Relaxed structures from a DFT study of CHCF adsorbed on Ir(111)

They can include metastable forms and reference structures, such as a clean host or a free molecule. Learned potentials proposed many of the starting structures, and made any amorphous part.

A slab (C2FHIr96), relaxed in rev-vdW-DF2 with the first 64 atoms held:
100
Lattice="10.9144 0 0 -5.4572 9.4522 0 0 0 27.5" pbc="T T F"
Ir 1.364 0.788 6
Ir 4.093 0.788 6
Ir 6.822 0.788 6
Ir 9.55 0.788 6
Ir 0 3.151 6
Ir 2.729 3.151 6
Ir 5.457 3.151 6
Ir 8.186 3.151 6
Ir -1.364 5.514 6
Ir 1.364 5.514 6
Ir 4.093 5.514 6
Ir 6.822 5.514 6
Ir -2.729 7.877 6
Ir 0 7.877 6
Ir 2.729 7.877 6
Ir 5.457 7.877 6
Ir 0 0 8.228
Ir 2.729 0 8.228
Ir 5.457 0 8.228
Ir 8.186 0 8.228
Ir -1.364 2.363 8.228
Ir 1.364 2.363 8.228
Ir 4.093 2.363 8.228
Ir 6.822 2.363 8.228
Ir -2.729 4.726 8.228
Ir 0 4.726 8.228
Ir 2.729 4.726 8.228
Ir 5.457 4.726 8.228
Ir -4.093 7.089 8.228
Ir -1.364 7.089 8.228
Ir 1.364 7.089 8.228
Ir 4.093 7.089 8.228
Ir 0 1.575 10.456
Ir 2.729 1.575 10.456
Ir 5.457 1.575 10.456
Ir 8.186 1.575 10.456
Ir -1.364 3.938 10.456
Ir 1.364 3.938 10.456
Ir 4.093 3.938 10.456
Ir 6.822 3.938 10.456
Ir -2.729 6.301 10.456
Ir 0 6.301 10.456
Ir 2.729 6.301 10.456
Ir 5.457 6.301 10.456
Ir -4.093 8.665 10.456
Ir -1.364 8.665 10.456
Ir 1.364 8.665 10.456
Ir 4.093 8.665 10.456
Ir 1.364 0.788 12.684
Ir 4.093 0.788 12.684
Ir 6.822 0.788 12.684
Ir 9.55 0.788 12.684
Ir 0 3.151 12.684
Ir 2.729 3.151 12.684
Ir 5.457 3.151 12.684
Ir 8.186 3.151 12.684
Ir -1.364 5.514 12.684
Ir 1.364 5.514 12.684
Ir 4.093 5.514 12.684
Ir 6.822 5.514 12.684
Ir -2.729 7.877 12.684
Ir 0 7.877 12.684
Ir 2.729 7.877 12.684
Ir 5.457 7.877 12.684
Ir 0.004 0.016 14.894
Ir 2.733 0.007 14.909
Ir 8.185 0.004 14.905
Ir -1.354 2.373 14.907
Ir 1.365 2.376 14.902
Ir 4.095 2.365 14.895
Ir 6.828 2.366 14.896
Ir -2.713 4.725 14.909
Ir 0.002 4.722 14.903
Ir 2.721 4.722 14.905
Ir 5.458 4.728 14.906
Ir -4.082 7.091 14.897
Ir -1.351 7.081 14.907
Ir 1.356 7.076 14.916
Ir 4.086 7.089 14.895
Ir 0.004 9.446 14.899
Ir 0.012 1.565 17.076
Ir 2.744 1.574 17.084
Ir 5.472 1.568 17.079
Ir 8.196 1.577 17.081
Ir 4.126 3.933 17.085
Ir 6.813 3.931 17.082
Ir -2.768 6.335 17.066
Ir 2.783 6.327 17.067
Ir 5.465 6.311 17.077
Ir -4.091 8.674 17.081
Ir -1.35 8.67 17.083
Ir 1.37 8.666 17.084
Ir 4.107 8.673 17.079
Ir -1.404 3.93 17.169
Ir 1.43 3.912 17.183
Ir 0.003 6.308 17.215
C 0.705 4.836 18.795
C -0.702 4.952 18.788
H -1.286 5.288 19.651
F 1.418 5.179 19.886

A slab (C2FHIr96), relaxed in rev-vdW-DF2 with the first 64 atoms held:
100
Lattice="10.9144 0 0 -5.4572 9.4522 0 0 0 27.5" pbc="T T F"
Ir 1.364 0.788 6
Ir 4.093 0.788 6
Ir 6.822 0.788 6
Ir 9.55 0.788 6
Ir 0 3.151 6
Ir 2.729 3.151 6
Ir 5.457 3.151 6
Ir 8.186 3.151 6
Ir -1.364 5.514 6
Ir 1.364 5.514 6
Ir 4.093 5.514 6
Ir 6.822 5.514 6
Ir -2.729 7.877 6
Ir 0 7.877 6
Ir 2.729 7.877 6
Ir 5.457 7.877 6
Ir 0 0 8.228
Ir 2.729 0 8.228
Ir 5.457 0 8.228
Ir 8.186 0 8.228
Ir -1.364 2.363 8.228
Ir 1.364 2.363 8.228
Ir 4.093 2.363 8.228
Ir 6.822 2.363 8.228
Ir -2.729 4.726 8.228
Ir 0 4.726 8.228
Ir 2.729 4.726 8.228
Ir 5.457 4.726 8.228
Ir -4.093 7.089 8.228
Ir -1.364 7.089 8.228
Ir 1.364 7.089 8.228
Ir 4.093 7.089 8.228
Ir 0 1.575 10.456
Ir 2.729 1.575 10.456
Ir 5.457 1.575 10.456
Ir 8.186 1.575 10.456
Ir -1.364 3.938 10.456
Ir 1.364 3.938 10.456
Ir 4.093 3.938 10.456
Ir 6.822 3.938 10.456
Ir -2.729 6.301 10.456
Ir 0 6.301 10.456
Ir 2.729 6.301 10.456
Ir 5.457 6.301 10.456
Ir -4.093 8.665 10.456
Ir -1.364 8.665 10.456
Ir 1.364 8.665 10.456
Ir 4.093 8.665 10.456
Ir 1.364 0.788 12.684
Ir 4.093 0.788 12.684
Ir 6.822 0.788 12.684
Ir 9.55 0.788 12.684
Ir 0 3.151 12.684
Ir 2.729 3.151 12.684
Ir 5.457 3.151 12.684
Ir 8.186 3.151 12.684
Ir -1.364 5.514 12.684
Ir 1.364 5.514 12.684
Ir 4.093 5.514 12.684
Ir 6.822 5.514 12.684
Ir -2.729 7.877 12.684
Ir 0 7.877 12.684
Ir 2.729 7.877 12.684
Ir 5.457 7.877 12.684
Ir 2.724 0.004 14.894
Ir -1.356 2.361 14.898
Ir 1.371 2.375 14.915
Ir 4.094 2.371 14.907
Ir 6.822 2.358 14.895
Ir 0.016 4.718 14.908
Ir 2.735 4.724 14.903
Ir 5.45 4.719 14.898
Ir 8.185 4.718 14.909
Ir -1.359 7.077 14.898
Ir 1.373 7.075 14.906
Ir 4.087 7.072 14.912
Ir 6.81 7.077 14.895
Ir 0 9.447 14.906
Ir 2.73 9.443 14.896
Ir 5.452 9.448 14.904
Ir 2.736 1.511 17.066
Ir 5.481 1.547 17.085
Ir 0 1.564 17.084
Ir 8.2 1.565 17.079
Ir -1.356 3.92 17.083
Ir 6.827 3.925 17.082
Ir -2.732 6.291 17.08
Ir -0.046 6.315 17.067
Ir 5.475 6.293 17.077
Ir -4.091 8.644 17.079
Ir -1.366 8.651 17.077
Ir 1.366 8.673 17.081
Ir 4.1 8.657 17.082
Ir 1.369 3.919 17.213
Ir 4.144 3.888 17.174
Ir 2.724 6.34 17.175
C 2.896 3.979 18.783
C 2.302 5.259 18.798
H 2.895 3.299 19.642
F 1.658 5.705 19.895

A slab (C2FHIr96), relaxed in rev-vdW-DF2 with the first 64 atoms held:
100
Lattice="10.9144 0 0 -5.4572 9.4522 0 0 0 27.5" pbc="T T F"
Ir 1.364 0.788 6
Ir 4.093 0.788 6
Ir 6.822 0.788 6
Ir 9.55 0.788 6
Ir 0 3.151 6
Ir 2.729 3.151 6
Ir 5.457 3.151 6
Ir 8.186 3.151 6
Ir -1.364 5.514 6
Ir 1.364 5.514 6
Ir 4.093 5.514 6
Ir 6.822 5.514 6
Ir -2.729 7.877 6
Ir 0 7.877 6
Ir 2.729 7.877 6
Ir 5.457 7.877 6
Ir 0 0 8.228
Ir 2.729 0 8.228
Ir 5.457 0 8.228
Ir 8.186 0 8.228
Ir -1.364 2.363 8.228
Ir 1.364 2.363 8.228
Ir 4.093 2.363 8.228
Ir 6.822 2.363 8.228
Ir -2.729 4.726 8.228
Ir 0 4.726 8.228
Ir 2.729 4.726 8.228
Ir 5.457 4.726 8.228
Ir -4.093 7.089 8.228
Ir -1.364 7.089 8.228
Ir 1.364 7.089 8.228
Ir 4.093 7.089 8.228
Ir 0 1.575 10.456
Ir 2.729 1.575 10.456
Ir 5.457 1.575 10.456
Ir 8.186 1.575 10.456
Ir -1.364 3.938 10.456
Ir 1.364 3.938 10.456
Ir 4.093 3.938 10.456
Ir 6.822 3.938 10.456
Ir -2.729 6.301 10.456
Ir 0 6.301 10.456
Ir 2.729 6.301 10.456
Ir 5.457 6.301 10.456
Ir -4.093 8.665 10.456
Ir -1.364 8.665 10.456
Ir 1.364 8.665 10.456
Ir 4.093 8.665 10.456
Ir 1.364 0.788 12.684
Ir 4.093 0.788 12.684
Ir 6.822 0.788 12.684
Ir 9.55 0.788 12.684
Ir 0 3.151 12.684
Ir 2.729 3.151 12.684
Ir 5.457 3.151 12.684
Ir 8.186 3.151 12.684
Ir -1.364 5.514 12.684
Ir 1.364 5.514 12.684
Ir 4.093 5.514 12.684
Ir 6.822 5.514 12.684
Ir -2.729 7.877 12.684
Ir 0 7.877 12.684
Ir 2.729 7.877 12.684
Ir 5.457 7.877 12.684
Ir 2.731 0.005 14.898
Ir 6.832 2.347 14.902
Ir 9.547 2.343 14.909
Ir 1.362 2.364 14.893
Ir 4.1 2.363 14.895
Ir 0.002 4.725 14.902
Ir 2.734 4.741 14.903
Ir 5.463 4.723 14.904
Ir 8.191 4.713 14.894
Ir -4.086 7.085 14.893
Ir -1.36 7.086 14.893
Ir 1.375 7.097 14.908
Ir 4.097 7.094 14.905
Ir 0.009 9.442 14.912
Ir 2.731 9.445 14.886
Ir 5.456 9.439 14.915
Ir 0.049 1.582 17.074
Ir 2.737 1.587 17.077
Ir 5.426 1.592 17.072
Ir -1.36 3.909 17.081
Ir 4.095 3.948 17.077
Ir 6.846 3.907 17.082
Ir 1.382 3.951 17.076
Ir -2.712 6.277 17.08
Ir -0.027 6.268 17.082
Ir 2.746 6.297 17.142
Ir 5.519 6.26 17.084
Ir -4.044 8.653 17.084
Ir -1.387 8.655 17.082
Ir 8.201 1.544 17.166
Ir 4.237 8.642 17.177
Ir 1.244 8.667 17.182
C 2.733 7.925 18.542
C 2.747 9.409 18.568
H 2.726 7.473 19.543
F 8.209 0.467 19.833
